Relaxed point defects in Y2S3Ge3Br3 (P-31m)

Each is one defect in a periodic cell, named by the atoms that it adds and removes. Nearby atoms may have rearranged, and its site needn't be the most stable one. Unless it was free, the lattice is the bulk crystal's, which may come from another functional.

One Y vacancy (Br18Ge18S18Y11, charge -3), relaxed in r2SCAN+rVV10:
65
Lattice="10.5478 6.0898 0 0 12.1795 0 0 0 14.3581" pbc="T T T"
Br 1.226 1.959 1.491
Br 1.199 6.17 1.484
Br 8.122 10.128 1.492
Br 4.764 3.949 1.604
Br 8.074 6.063 1.605
Br 8.247 14.316 1.604
Br 4.764 8.163 1.703
Br 1.167 10.052 1.704
Br 4.599 12.214 1.698
Y 3.244 2.147 3.174
Y 0.022 7.815 3.172
Y 7.272 8.283 3.173
Y 3.509 10.142 3.188
Y 7.028 16.231 3.261
S 2.34 4.228 4.563
S 5.9 6.161 4.579
S 9.531 8.035 4.565
S 2.386 8.063 4.597
S 5.875 10.21 4.595
S 9.259 12.048 4.563
S 2.269 12.156 4.594
S 5.768 14.197 4.579
S 9.415 16.145 4.58
Ge 2.339 4.056 6.716
Ge 9.357 8.107 6.717
Ge 9.38 12.186 6.715
Ge 5.864 6.072 6.796
Ge 2.332 8.119 6.815
Ge 5.877 10.144 6.814
Ge 2.345 12.202 6.812
Ge 5.858 14.23 6.796
Ge 9.363 16.229 6.798
Ge 1.148 2.07 7.524
Ge 4.66 4.054 7.549
Ge 1.156 6.076 7.532
Ge 8.196 6.106 7.545
Ge 4.698 8.128 7.544
Ge 1.178 10.162 7.545
Ge 8.247 10.153 7.526
Ge 4.691 12.192 7.544
Ge 8.222 14.205 7.545
S 1.171 2.036 9.785
S 4.681 4.116 9.806
S 1.19 6.101 9.793
S 8.248 6.087 9.801
S 4.682 8.097 9.798
S 1.152 10.186 9.799
S 8.2 10.166 9.786
S 4.724 12.199 9.798
S 8.18 14.187 9.802
Y 3.513 2.052 11.147
Y 7.037 4.066 11.147
Y 7.047 8.124 11.149
Y 3.521 10.16 11.139
Y 0.002 4.069 11.16
Y 10.545 14.209 11.15
Br 2.284 3.957 12.773
Br 5.998 6.095 12.783
Br 9.314 8.237 12.773
Br 2.268 8.277 12.781
Br 5.776 10.014 12.781
Br 2.513 12.186 12.778
Br 9.503 12.191 12.772
Br 5.796 14.332 12.779
Br 9.312 16.133 12.784

One Y vacancy (Br18Ge18S18Y11, charge -2, atomic moments summing to 0.7 μB), relaxed in r2SCAN+rVV10:
65
Lattice="10.5478 6.0898 0 0 12.1795 0 0 0 14.3581" pbc="T T T"
Br 1.213 1.953 1.51
Br 1.217 6.149 1.493
Br 8.149 10.145 1.511
Br 4.752 3.967 1.619
Br 8.081 6.072 1.617
Br 8.246 14.31 1.607
Br 4.763 8.17 1.694
Br 1.158 10.038 1.711
Br 4.596 12.202 1.699
Y 3.257 2.119 3.144
Y 0.029 7.798 3.148
Y 7.243 8.3 3.133
Y 3.496 10.135 3.186
Y 7.028 16.225 3.242
S 2.244 4.179 4.564
S 5.907 6.165 4.58
S 2.392 8.036 4.595
S 9.524 7.977 4.567
S 5.865 10.208 4.591
S 9.258 12.025 4.565
S 2.254 12.152 4.591
S 5.766 14.198 4.571
S 9.416 16.126 4.577
Ge 2.346 4.083 6.715
Ge 9.373 8.136 6.71
Ge 9.391 12.2 6.707
Ge 5.862 6.112 6.788
Ge 2.333 8.129 6.807
Ge 5.874 10.16 6.806
Ge 2.364 12.208 6.802
Ge 5.869 14.243 6.782
Ge 9.385 16.24 6.783
Ge 1.166 2.059 7.54
Ge 1.155 6.085 7.549
Ge 8.233 10.163 7.533
Ge 4.683 4.058 7.554
Ge 8.198 6.093 7.555
Ge 4.688 8.145 7.557
Ge 1.186 10.167 7.555
Ge 4.701 12.202 7.552
Ge 8.223 14.213 7.553
S 1.175 2.036 9.785
S 4.671 4.125 9.798
S 1.198 6.1 9.797
S 8.267 6.091 9.795
S 4.676 8.095 9.801
S 1.148 10.194 9.798
S 8.202 10.162 9.781
S 4.729 12.199 9.797
S 8.174 14.181 9.798
Y 3.519 2.048 11.164
Y 0.002 4.072 11.176
Y 7.036 4.067 11.155
Y 7.042 8.129 11.162
Y 3.519 10.162 11.153
Y 10.547 14.21 11.161
Br 2.285 3.956 12.775
Br 5.989 6.094 12.774
Br 9.315 8.231 12.767
Br 2.269 8.273 12.781
Br 5.782 10.023 12.78
Br 2.506 12.188 12.779
Br 9.497 12.192 12.771
Br 5.805 14.331 12.776
Br 9.312 16.141 12.776

One Ge vacancy (Br18Ge17S18Y12, charge +2), relaxed in r2SCAN+rVV10:
65
Lattice="10.5478 6.0898 0 0 12.1795 0 0 0 14.3581" pbc="T T T"
Br 4.865 4.128 1.438
Br 4.846 8.054 1.429
Br 8.174 6.09 1.549
Br 1.219 2.059 1.627
Br 1.082 6.065 1.574
Br 8.235 10.043 1.566
Br 1.208 10.078 1.616
Br 8.237 14.294 1.561
Br 4.447 12.174 1.715
Y 3.608 2.332 2.947
Y 3.59 9.843 2.948
Y 7.105 8.076 3.186
Y 10.507 10.146 3.165
Y 10.511 14.161 3.162
Y 7.136 16.274 3.182
S 5.8 6.07 4.526
S 9.452 8.006 4.537
S 2.336 8.085 4.545
S 5.794 10.125 4.499
S 9.255 12.157 4.526
S 5.816 14.206 4.497
S 9.484 16.317 4.534
S 2.318 4.035 4.564
Ge 5.829 10.128 6.738
Ge 5.803 14.25 6.733
Ge 2.384 4.058 6.797
Ge 5.881 6.093 6.76
Ge 2.397 8.15 6.779
Ge 9.368 8.116 6.763
S 2.302 12.204 6.75
Ge 9.384 12.208 6.755
Ge 9.364 16.28 6.763
Ge 1.159 6.124 7.538
Ge 8.193 6.115 7.546
Ge 8.219 10.19 7.517
Ge 4.609 12.193 7.504
Ge 8.198 14.231 7.51
Ge 1.186 2.037 7.586
Ge 4.713 4.091 7.555
Ge 4.728 8.12 7.552
Ge 1.185 10.18 7.572
S 8.159 10.189 9.738
S 4.695 12.178 9.704
S 8.161 14.16 9.736
S 1.113 1.908 9.782
S 4.634 4.122 9.773
S 1.216 6.091 9.762
S 8.26 6.077 9.767
S 4.645 8.04 9.772
S 1.145 10.261 9.771
Y 7.034 8.109 11.137
Y 10.523 10.154 11.146
Y 10.528 14.215 11.136
Y 7.021 16.224 11.138
Y 3.508 2.028 11.155
Y 3.529 10.133 11.156
Br 2.274 3.962 12.739
Br 5.969 6.084 12.725
Br 2.274 8.214 12.736
Br 9.321 8.213 12.741
Br 5.827 10.086 12.72
Br 9.467 12.188 12.726
Br 5.808 14.259 12.725
Br 9.313 16.143 12.738
Br 2.467 12.169 12.754

One Ge vacancy (Br18Ge17S18Y12, charge -2), loosely relaxed in r2SCAN+rVV10:
65
Lattice="10.5478 6.0898 0 0 12.1795 0 0 0 14.3581" pbc="T T T"
Br 4.626 12.183 1.543
Br 1.24 2.082 1.623
Br 4.772 3.924 1.605
Br 1.056 6.082 1.599
Br 8.099 6.062 1.619
Br 4.811 8.236 1.6
Br 8.322 10.01 1.61
Br 1.257 10.078 1.638
Br 8.3 14.314 1.617
Y 0.052 8.122 3.246
Y 3.581 10.2 3.239
Y 3.527 14.133 3.243
Y 7.029 16.222 3.235
Y 0.051 4.036 3.257
Y 7.071 8.115 3.266
S 2.421 4.09 4.577
S 5.816 6.07 4.577
S 2.413 8.075 4.563
S 9.447 8.064 4.595
S 5.905 10.1 4.599
S 9.385 12.176 4.584
S 5.898 14.16 4.602
S 9.41 16.265 4.589
S 2.74 12.161 4.809
Ge 2.265 3.932 6.829
Ge 5.88 6.114 6.819
Ge 2.366 8.124 6.811
Ge 5.66 10.428 6.85
Ge 9.341 12.164 6.837
Ge 5.625 14.119 6.83
Ge 9.496 16.287 6.833
Ge 9.488 8.157 6.859
Ge 3.631 12.162 7.203
Ge 1.382 1.645 7.5
Ge 1.143 6.057 7.537
Ge 8.229 6.119 7.523
Ge 4.73 8.203 7.537
Ge 8.088 10.127 7.514
Ge 1.454 10.324 7.532
Ge 8.117 14.198 7.54
Ge 4.628 4.079 7.551
S 4.375 12.179 9.583
S 1.199 2.109 9.749
S 4.667 4.097 9.799
S 1.249 6.111 9.779
S 8.242 6.092 9.778
S 4.655 8.083 9.792
S 1.188 10.187 9.764
S 8.167 10.213 9.774
S 8.194 14.167 9.783
Y 0.006 4.06 11.092
Y 7.025 4.061 11.119
Y 0.038 8.133 11.124
Y 7.027 8.139 11.105
Y 3.541 10.209 11.139
Y 3.494 14.161 11.129
Br 9.305 8.246 12.743
Br 9.519 12.203 12.744
Br 5.813 14.295 12.735
Br 9.325 16.142 12.741
Br 2.255 3.937 12.771
Br 6.013 6.097 12.764
Br 2.288 8.244 12.768
Br 5.83 10.074 12.754
Br 2.461 12.174 12.828

One Ge vacancy (Br18Ge17S18Y12, charge -4), loosely relaxed in r2SCAN+rVV10:
65
Lattice="10.5478 6.0898 0 0 12.1795 0 0 0 14.3581" pbc="T T T"
Br 1.287 2.154 1.6
Br 4.824 3.978 1.608
Br 1.047 6.119 1.614
Br 8.094 6.138 1.625
Br 4.787 8.319 1.647
Br 8.337 10.035 1.617
Br 4.632 12.201 1.565
Br 8.322 14.363 1.612
Br 1.257 10.1 1.657
Y 0.079 4.053 3.284
Y 7.078 4.097 3.281
Y 0.049 8.159 3.295
Y 7.054 8.179 3.311
Y 3.534 10.292 3.345
Y 3.578 14.187 3.271
S 2.441 4.129 4.575
S 5.851 6.12 4.594
S 2.403 8.132 4.597
S 9.429 8.126 4.603
S 5.927 10.217 4.61
S 9.427 12.187 4.609
S 5.953 14.254 4.604
S 9.429 16.29 4.623
S 2.714 12.288 4.794
Ge 2.206 3.74 6.826
Ge 5.561 13.999 6.839
Ge 5.753 6.066 6.856
Ge 9.492 7.941 6.889
Ge 2.087 8.12 6.863
Ge 5.606 10.244 6.881
Ge 9.244 11.972 6.868
Ge 9.304 16.002 6.891
Ge 3.862 12.149 7.333
Ge 1.445 1.365 7.436
Ge 4.587 3.987 7.513
Ge 1.083 5.907 7.49
Ge 8.13 5.95 7.478
Ge 4.505 8.118 7.482
Ge 8.047 9.905 7.504
Ge 1.187 10.441 7.469
Ge 7.972 14.016 7.505
S 1.32 2.162 9.688
S 1.273 6.112 9.741
S 8.274 6.146 9.744
S 4.643 12.266 9.716
S 4.72 4.152 9.772
S 4.701 8.181 9.751
S 1.194 10.207 9.789
S 8.222 10.246 9.757
S 8.221 14.24 9.753
Y 0.071 4.051 11.033
Y 0.067 8.154 11.036
Y 7.07 4.109 11.078
Y 7.052 8.18 11.056
Y 3.538 10.275 11.07
Y 3.564 14.221 11.105
Br 2.307 8.294 12.74
Br 9.336 8.256 12.713
Br 5.823 10.058 12.743
Br 9.587 12.193 12.713
Br 9.337 16.125 12.734
Br 2.298 3.985 12.759
Br 6.06 6.143 12.752
Br 2.501 12.232 12.81
Br 5.848 14.406 12.773

One Ge vacancy (Br18Ge17S18Y12, charge +1, atomic moments summing to 0.6 μB), loosely relaxed in r2SCAN+rVV10:
65
Lattice="10.5478 6.0898 0 0 12.1795 0 0 0 14.3581" pbc="T T T"
Br 4.854 8.054 1.449
Br 4.857 4.101 1.463
Br 1.228 2.078 1.636
Br 1.065 6.077 1.577
Br 8.158 6.081 1.563
Br 8.246 10.033 1.571
Br 1.219 10.068 1.62
Br 8.248 14.311 1.566
Br 4.425 12.163 1.732
Y 3.606 2.315 3.001
Y 3.589 9.828 2.988
Y 7.121 8.074 3.211
Y 10.515 10.156 3.185
Y 10.512 14.175 3.188
Y 7.129 16.263 3.219
S 5.811 6.079 4.538
S 9.462 8.025 4.55
S 5.802 10.119 4.503
S 9.263 12.163 4.531
S 5.828 14.201 4.504
S 2.329 4.066 4.562
S 2.324 8.085 4.567
S 9.468 16.302 4.561
S 2.329 12.239 6.728
Ge 5.82 14.255 6.749
Ge 2.39 4.074 6.805
Ge 5.891 6.138 6.779
Ge 2.325 8.139 6.815
Ge 9.403 8.113 6.788
Ge 5.8 10.165 6.753
Ge 9.369 12.181 6.769
Ge 9.358 16.214 6.8
Ge 1.238 2.042 7.545
Ge 4.733 4.115 7.533
Ge 1.151 6.091 7.528
Ge 8.216 6.094 7.533
Ge 4.679 8.144 7.537
Ge 1.154 10.177 7.54
Ge 8.194 10.158 7.505
Ge 4.586 12.247 7.469
Ge 8.172 14.203 7.509
S 8.164 10.192 9.735
S 4.68 12.172 9.688
S 8.152 14.144 9.741
S 1.132 1.921 9.757
S 4.648 4.111 9.76
S 1.224 6.084 9.756
S 8.256 6.083 9.763
S 4.645 8.053 9.765
S 1.141 10.245 9.766
Y 7.029 8.119 11.116
Y 3.505 10.143 11.123
Y 10.539 10.147 11.111
Y 3.512 14.197 11.118
Y 10.54 14.221 11.088
Y 7.028 16.225 11.116
Br 2.278 3.946 12.724
Br 5.985 6.085 12.717
Br 2.272 8.216 12.724
Br 9.313 8.227 12.727
Br 5.809 10.078 12.708
Br 9.503 12.181 12.714
Br 5.801 14.278 12.717
Br 9.31 16.125 12.726
Br 2.484 12.176 12.755

One Ge vacancy (Br18Ge17S18Y12, charge -1, atomic moments summing to 0.7 μB), loosely relaxed in r2SCAN+rVV10:
65
Lattice="10.5478 6.0898 0 0 12.1795 0 0 0 14.3581" pbc="T T T"
Br 1.25 2.067 1.643
Br 4.779 3.933 1.6
Br 1.063 6.084 1.598
Br 8.109 6.083 1.62
Br 4.799 8.241 1.605
Br 8.308 10.03 1.613
Br 4.626 12.171 1.551
Br 8.295 14.321 1.616
Br 1.249 10.092 1.651
Y 0.046 4.037 3.237
Y 0.041 8.12 3.234
Y 7.066 8.124 3.247
Y 3.567 10.195 3.234
Y 3.557 14.142 3.226
Y 7.038 16.239 3.225
S 2.43 4.102 4.559
S 5.805 6.087 4.578
S 2.412 8.064 4.569
S 9.442 8.066 4.59
S 5.893 10.122 4.611
S 9.377 12.17 4.581
S 5.92 14.168 4.591
S 9.421 16.277 4.584
S 2.768 12.176 4.852
Ge 2.342 4.015 6.798
Ge 5.914 6.127 6.807
Ge 2.341 8.126 6.805
Ge 9.508 8.151 6.842
Ge 5.639 10.359 6.848
Ge 9.325 12.159 6.823
Ge 5.651 14.11 6.814
Ge 9.483 16.267 6.821
Ge 3.638 12.185 7.187
Ge 1.429 1.751 7.505
Ge 8.257 6.112 7.538
Ge 8.091 10.115 7.531
Ge 1.409 10.307 7.545
Ge 8.118 14.191 7.548
Ge 4.687 4.072 7.563
Ge 1.118 6.049 7.556
Ge 4.687 8.147 7.562
S 4.336 12.17 9.539
S 1.202 2.081 9.742
S 4.661 4.111 9.8
S 1.259 6.091 9.782
S 8.246 6.097 9.783
S 4.643 8.075 9.803
S 1.154 10.185 9.773
S 8.169 10.207 9.779
S 8.182 14.156 9.784
Y 0.002 4.051 11.118
Y 7.03 4.06 11.131
Y 0.024 8.119 11.135
Y 7.022 8.137 11.126
Y 3.509 10.201 11.145
Y 3.507 14.163 11.138
Br 9.31 8.231 12.747
Br 5.816 10.097 12.731
Br 9.504 12.184 12.743
Br 5.825 14.271 12.721
Br 9.325 16.132 12.746
Br 2.267 3.933 12.764
Br 6.006 6.093 12.768
Br 2.281 8.234 12.766
Br 2.451 12.182 12.818

One Ge vacancy (Br18Ge17S18Y12, charge -3, atomic moments summing to 0.7 μB), loosely relaxed in r2SCAN+rVV10:
65
Lattice="10.5478 6.0898 0 0 12.1795 0 0 0 14.3581" pbc="T T T"
Br 1.258 2.131 1.608
Br 4.792 3.952 1.601
Br 1.047 6.106 1.612
Br 8.084 6.114 1.612
Br 4.781 8.292 1.633
Br 8.322 10.032 1.607
Br 4.623 12.194 1.552
Br 8.315 14.348 1.612
Br 1.255 10.09 1.651
Y 7.049 4.081 3.249
Y 0.055 4.048 3.268
Y 0.047 8.147 3.274
Y 7.051 8.156 3.282
Y 3.547 10.268 3.31
Y 3.546 14.162 3.256
S 2.425 4.119 4.57
S 5.828 6.104 4.582
S 2.405 8.113 4.589
S 9.424 8.104 4.593
S 5.934 10.193 4.595
S 9.401 12.188 4.597
S 5.927 14.229 4.592
S 9.416 16.294 4.602
S 2.715 12.242 4.792
Ge 2.232 3.786 6.819
Ge 5.781 6.057 6.834
Ge 2.214 8.094 6.847
Ge 5.627 14.044 6.83
Ge 9.472 8.037 6.872
Ge 5.646 10.271 6.856
Ge 9.29 12.055 6.853
Ge 9.37 16.154 6.859
Ge 3.87 12.147 7.294
Ge 1.413 1.44 7.446
Ge 4.605 3.992 7.527
Ge 1.106 5.941 7.521
Ge 8.146 6.035 7.495
Ge 4.599 8.127 7.501
Ge 8.07 10.01 7.515
Ge 1.292 10.352 7.522
Ge 8.069 14.103 7.524
S 1.3 2.188 9.694
S 4.551 12.22 9.681
S 4.71 4.136 9.779
S 1.262 6.123 9.764
S 8.267 6.131 9.755
S 4.687 8.149 9.766
S 1.169 10.205 9.797
S 8.198 10.241 9.771
S 8.201 14.201 9.774
Y 0.048 4.051 11.061
Y 7.056 4.098 11.098
Y 0.043 8.137 11.093
Y 7.042 8.167 11.082
Y 3.534 10.244 11.108
Y 3.541 14.205 11.115
Br 9.327 8.248 12.723
Br 9.554 12.19 12.733
Br 9.331 16.137 12.746
Br 2.286 3.97 12.764
Br 6.031 6.128 12.755
Br 2.295 8.273 12.757
Br 5.823 10.065 12.75
Br 2.486 12.215 12.813
Br 5.84 14.362 12.753

One S vacancy (Br18Ge18S17Y12, charge -2), relaxed in r2SCAN+rVV10:
65
Lattice="10.5478 6.0898 0 0 12.1795 0 0 0 14.3581" pbc="T T T"
Br 4.707 3.939 1.63
Br 0.968 6.132 1.596
Br 7.968 6.112 1.593
Br 8.217 10.045 1.575
Br 8.222 14.339 1.623
Br 1.185 2.1 1.747
Br 4.607 8.387 1.721
Br 1.201 10.2 1.788
Br 4.368 12.228 1.808
Y 6.961 8.145 3.245
Y 7.009 4.07 3.289
Y 10.454 10.203 3.256
Y 10.507 14.249 3.267
Y 3.472 2.182 3.354
Y 3.431 10.207 3.52
S 2.29 4.248 4.573
S 5.755 6.111 4.583
S 2.309 8.028 4.613
S 9.328 8.114 4.556
S 5.894 10.233 4.598
S 9.266 12.234 4.612
S 5.828 14.221 4.63
S 9.378 16.342 4.578
Ge 2.552 12.04 6.034
Ge 2.342 4.07 6.831
Ge 5.886 6.125 6.831
Ge 9.463 8.057 6.813
Ge 5.9 10.183 6.849
Ge 9.415 16.159 6.839
Ge 2.311 8.219 6.861
Ge 9.401 12.176 6.864
Ge 5.814 14.188 6.887
Ge 1.361 1.86 7.308
Ge 1.237 10.371 7.431
Ge 4.551 12.166 7.427
Ge 4.703 4.103 7.548
Ge 8.23 6.058 7.526
Ge 4.693 8.179 7.54
Ge 8.271 10.104 7.537
Ge 1.193 6.143 7.586
Ge 8.162 14.211 7.579
S 1.252 1.936 9.626
S 1.259 10.117 9.728
S 4.645 12.109 9.686
S 4.686 4.096 9.797
S 8.282 6.048 9.778
S 1.298 6.062 9.82
S 4.703 8.04 9.787
S 8.22 10.159 9.785
S 8.194 14.103 9.826
Y 0.075 3.968 11.041
Y 0.052 8.131 11.084
Y 7.071 8.091 11.116
Y 3.516 10.108 11.126
Y 3.532 14.149 11.061
Y 7.052 16.199 11.12
Br 9.376 8.171 12.727
Br 9.598 12.107 12.699
Br 5.802 14.281 12.75
Br 2.297 3.852 12.754
Br 6.019 6.064 12.762
Br 2.274 8.242 12.825
Br 5.834 10 12.758
Br 2.541 12.157 12.787
Br 9.337 16.1 12.762

One S vacancy (Br18Ge18S17Y12, charge -4), relaxed in r2SCAN+rVV10:
65
Lattice="10.5478 6.0898 0 0 12.1795 0 0 0 14.3581" pbc="T T T"
Br 8.052 6.019 1.571
Br 4.809 8.237 1.613
Br 8.355 10.007 1.626
Br 8.28 14.271 1.625
Br 4.683 3.792 1.689
Br 1.066 6.09 1.656
Br 1.257 10.102 1.742
Br 4.494 12.151 1.737
Br 1.244 2.009 1.782
Y 7.098 8.07 3.247
Y 6.988 16.188 3.246
Y 0.059 4.055 3.336
Y 0.009 8.123 3.312
Y 3.561 10.059 3.395
Y 3.466 14.093 3.523
S 5.821 6.069 4.567
S 9.399 8.11 4.619
S 5.989 10.073 4.585
S 9.346 12.17 4.64
S 5.944 14.154 4.622
S 9.343 16.275 4.556
S 2.369 4.083 4.673
S 2.315 8.031 4.664
Ge 2.734 11.939 5.472
Ge 5.743 6.182 6.828
Ge 6.035 10.235 6.842
Ge 9.418 16.218 6.837
Ge 9.569 7.946 6.892
Ge 2.213 8.569 6.921
Ge 9.558 12.16 6.905
Ge 5.85 14.289 6.884
Ge 2.113 3.884 6.979
Ge 4.552 12.226 7.128
Ge 1.178 10.915 7.381
Ge 4.543 4.135 7.519
Ge 8.101 6.063 7.485
Ge 4.653 8.322 7.495
Ge 8.226 14.176 7.548
Ge 1.432 1.327 7.584
Ge 1.378 6.259 7.593
Ge 8.419 10.057 7.556
S 4.197 12.212 9.421
S 1.256 9.909 9.667
S 4.652 4.12 9.788
S 8.225 6.085 9.757
S 4.692 8.084 9.754
S 8.171 10.232 9.8
S 8.168 14.192 9.809
S 1.051 2.125 9.93
S 1.138 6.115 9.856
Y 3.457 10.16 11.027
Y 3.381 2.063 11.064
Y 6.992 4.068 11.095
Y 7.037 8.139 11.077
Y 0.004 8.181 11.138
Y 10.542 10.187 11.194
Br 5.956 6.123 12.741
Br 5.792 10.105 12.665
Br 5.742 14.315 12.699
Br 2.275 8.306 12.822
Br 9.223 8.258 12.826
Br 2.543 12.171 12.777
Br 9.487 12.247 12.834
Br 9.26 16.19 12.773
Br 2.277 3.961 12.862

One S vacancy (Br18Ge18S17Y12, charge -3, atomic moments summing to 0.6 μB), loosely relaxed in r2SCAN+rVV10:
65
Lattice="10.5478 6.0898 0 0 12.1795 0 0 0 14.3581" pbc="T T T"
Br 4.776 3.877 1.628
Br 1.062 6.105 1.645
Br 8.026 6.098 1.563
Br 8.324 10.025 1.585
Br 8.303 14.313 1.627
Br 4.688 8.344 1.653
Br 1.236 10.163 1.736
Br 4.522 12.2 1.709
Br 1.272 2.041 1.756
Y 7.01 8.135 3.217
Y 0.034 4.062 3.291
Y 0.031 8.143 3.306
Y 7.061 16.25 3.267
Y 3.49 10.212 3.432
Y 3.556 14.228 3.413
S 2.378 4.152 4.624
S 5.826 6.104 4.575
S 9.349 8.106 4.566
S 5.943 10.17 4.584
S 9.35 12.179 4.623
S 5.987 14.203 4.615
S 9.403 16.297 4.59
S 2.322 8.15 4.693
Ge 2.734 12.223 5.581
Ge 5.678 6.153 6.834
Ge 9.381 7.994 6.829
Ge 5.915 10.193 6.841
Ge 2.146 3.869 6.895
Ge 9.469 12.159 6.886
Ge 5.912 14.277 6.871
Ge 9.464 16.261 6.869
Ge 2.104 8.529 6.978
Ge 4.595 12.245 7.214
Ge 1.255 1.492 7.357
Ge 4.554 4.062 7.524
Ge 8.039 6.036 7.5
Ge 4.555 8.264 7.527
Ge 8.288 10.092 7.547
Ge 1.278 6.171 7.593
Ge 1.191 10.951 7.627
Ge 8.268 14.228 7.574
S 4.297 12.115 9.485
S 1.248 2.148 9.682
S 4.706 4.09 9.782
S 8.277 6.068 9.762
S 4.706 8.053 9.779
S 1.223 9.858 9.812
S 8.18 10.177 9.797
S 8.177 14.118 9.825
S 1.169 6.054 9.854
Y 3.488 14.174 11.046
Y 0.029 3.983 11.117
Y 7.043 8.092 11.098
Y 3.463 10.079 11.114
Y 7.049 16.218 11.104
Y 10.545 14.156 11.215
Br 9.315 8.135 12.75
Br 5.821 10.041 12.718
Br 5.799 14.261 12.701
Br 2.276 3.845 12.817
Br 5.981 6.068 12.751
Br 9.508 12.077 12.827
Br 2.541 12.155 12.771
Br 9.273 16.114 12.816
Br 2.289 8.21 12.881

One Br vacancy (Br17Ge18S18Y12, charge +1), relaxed in r2SCAN+rVV10:
65
Lattice="10.5478 6.0898 0 0 12.1795 0 0 0 14.3581" pbc="T T T"
Br 4.766 3.755 1.548
Br 8.009 6.086 1.53
Br 4.761 8.412 1.543
Br 8.262 10.028 1.535
Br 8.259 14.317 1.531
Br 1.056 6.083 1.575
Br 1.315 2.11 1.655
Br 1.309 10.06 1.657
Y 7.041 8.111 3.183
Y 10.485 10.162 3.167
Y 10.482 14.179 3.165
Y 7.045 16.238 3.183
Y 3.425 2.266 3.442
Y 3.422 9.901 3.439
S 5.794 6.082 4.527
S 9.408 8.062 4.534
S 2.38 12.173 4.529
S 9.408 16.274 4.54
S 2.288 4.281 4.621
S 2.284 7.885 4.62
S 5.868 10.187 4.551
S 9.287 12.169 4.567
S 5.872 14.158 4.552
Ge 5.857 6.082 6.773
Ge 9.366 8.114 6.775
Ge 5.872 10.146 6.802
Ge 2.376 12.179 6.79
Ge 9.385 12.175 6.807
Ge 5.874 14.204 6.802
Ge 9.372 16.24 6.781
Ge 2.328 4.072 6.867
Ge 2.333 8.106 6.865
Ge 1.167 2.033 7.533
Ge 4.702 4.052 7.545
Ge 8.19 6.094 7.528
Ge 4.706 8.128 7.545
Ge 8.226 10.141 7.545
Ge 1.175 10.16 7.536
Ge 8.229 14.225 7.546
Ge 1.154 6.099 7.635
Ge 4.701 12.183 7.554
S 1.155 1.989 9.766
S 4.669 4.129 9.774
S 8.274 6.101 9.757
S 4.669 8.076 9.774
S 1.154 10.215 9.768
S 8.186 10.209 9.773
S 4.76 12.191 9.779
S 8.184 14.173 9.775
S 1.247 6.102 9.851
Y 3.526 2.043 11.142
Y 7.042 4.079 11.14
Y 7.043 8.121 11.138
Y 3.526 10.159 11.143
Y 10.543 10.146 11.17
Y 10.543 14.234 11.17
Br 5.954 6.101 12.739
Br 5.831 10.073 12.729
Br 5.83 14.306 12.728
Br 2.287 3.948 12.772
Br 9.327 8.195 12.755
Br 2.285 8.256 12.774
Br 2.53 12.191 12.806
Br 9.478 12.19 12.76
Br 9.328 16.186 12.755

One interstitial Y atom (Br18Ge18S18Y13, charge +3), loosely relaxed in r2SCAN+rVV10:
67
Lattice="10.5478 6.0898 0 0 12.1795 0 0 0 14.3581" pbc="T T T"
Br 4.73 3.982 1.528
Br 1.087 6.082 1.528
Br 4.727 8.186 1.531
Br 8.294 9.981 1.544
Br 4.5 12.173 1.545
Br 8.302 14.369 1.544
Br 1.175 2.031 1.551
Br 8.198 6.082 1.551
Br 1.175 10.139 1.552
Y 6.941 8.184 3.188
Y 3.624 10.104 3.191
Y 10.526 10.259 3.19
Y 0 12.175 3.176
Y 10.533 14.087 3.19
Y 3.624 14.246 3.19
Y 6.94 16.158 3.191
S 2.324 4.023 4.544
S 5.891 6.081 4.543
S 2.33 8.139 4.545
S 9.373 8.114 4.577
S 5.92 10.244 4.552
S 2.345 12.173 4.577
S 9.253 12.174 4.552
S 5.921 14.094 4.552
S 9.378 16.235 4.576
Ge 2.345 4.053 6.799
Ge 5.86 6.082 6.799
Ge 2.346 8.111 6.801
Ge 5.857 10.133 6.813
Ge 9.387 12.175 6.812
Ge 5.858 14.214 6.812
Ge 9.381 8.109 6.904
Ge 2.34 12.175 6.905
Ge 9.385 16.245 6.904
Ge 4.694 4.057 7.543
Ge 1.173 6.09 7.543
Ge 4.694 8.122 7.546
Ge 1.194 2.062 7.602
Ge 8.169 6.095 7.604
Ge 1.2 10.118 7.605
Ge 8.202 10.163 7.561
Ge 4.707 12.181 7.559
Ge 8.206 14.206 7.558
S 1.129 1.959 9.813
S 4.653 4.135 9.763
S 1.251 6.099 9.764
S 8.301 6.102 9.814
S 4.657 8.066 9.767
S 1.131 10.241 9.814
S 8.175 10.218 9.778
S 4.756 12.189 9.777
S 8.177 14.168 9.776
Y 3.53 2.045 11.164
Y 0.004 4.08 11.166
Y 7.024 4.065 11.165
Y 0.005 8.117 11.165
Y 7.027 8.135 11.167
Y 3.529 10.153 11.167
Br 9.335 8.208 12.749
Br 2.441 12.19 12.75
Br 9.333 16.169 12.747
Br 2.289 3.966 12.784
Br 5.983 6.099 12.785
Br 2.287 8.232 12.785
Br 5.82 10.084 12.76
Br 9.465 12.189 12.757
Br 5.821 14.293 12.756
